Relaxed surfaces of InNbMoO7 (P-3)

Miller indices refer to the conventional cell with roughly a = 5.5 Å, c = 11.0 Å. A slab's termination, or an adsorbate's site, needn't be the most stable one. Unless it was free, the lattice is the bulk crystal's, which may come from another functional.

A (0001) slab (2 In, 2 Mo, 2 Nb and 14 O atoms), relaxed in r2SCAN+rVV10:
20
Lattice="5.3004 0 0 -2.6502 4.5903 0 0 0 26.374" pbc="T T F"
O 2.65 1.53 7.457
Mo 2.65 1.53 9.133
O 3.733 0.216 9.729
O 0.971 1.249 9.729
O 3.247 3.125 9.729
Nb 0 0 11.034
O 1.662 0.001 12.026
O 4.469 1.438 12.026
O 1.82 3.151 12.026
In 2.65 1.53 13.21
In 0 3.06 13.164
O 0.83 1.44 14.348
O -1.818 3.152 14.348
O 0.989 4.589 14.348
Nb 0 0 15.34
O -0.596 1.466 16.645
O 1.679 3.341 16.645
O -1.083 4.374 16.645
Mo 0 3.06 17.241
O 0 3.06 18.917

A (0001) slab (4 In, 4 Mo, 4 Nb and 28 O atoms), relaxed in r2SCAN+rVV10 with the first 22 atoms held:
40
Lattice="5.3004 0 0 -2.6502 4.5903 0 0 0 37.7375" pbc="T T F"
In 2.65 1.53 13.189
In 0 3.06 13.185
O 3.639 0.01 14.347
O 0.84 1.434 14.347
O 3.473 3.146 14.347
Nb 0 0 15.337
O -0.537 1.47 16.657
O 1.646 3.39 16.657
O -1.109 4.321 16.657
Mo 0 3.06 17.29
O 2.65 1.53 18.754
O 0 3.06 18.984
Mo 2.65 1.53 20.448
O 3.759 0.27 21.081
O 1.004 1.2 21.081
O 3.187 3.12 21.081
Nb 0 0 22.4
O -0.822 1.444 23.39
O 1.811 3.156 23.39
O -0.988 4.58 23.39
In 0 3.06 24.549
In 2.65 1.53 24.552
O 2.65 1.53 7.453
Mo 2.65 1.53 9.129
O 3.734 0.218 9.728
O 0.973 1.248 9.728
O 3.244 3.124 9.728
Nb 0 0 11.033
O -0.825 1.443 12.026
O 1.813 3.155 12.026
O -0.989 4.583 12.026
O 3.639 0.007 25.712
O 0.837 1.435 25.712
O 3.475 3.148 25.712
Nb 0 0 26.704
O -0.594 1.466 28.01
O 1.678 3.343 28.01
O -1.083 4.372 28.01
Mo 0 3.06 28.608
O 0 3.06 30.284
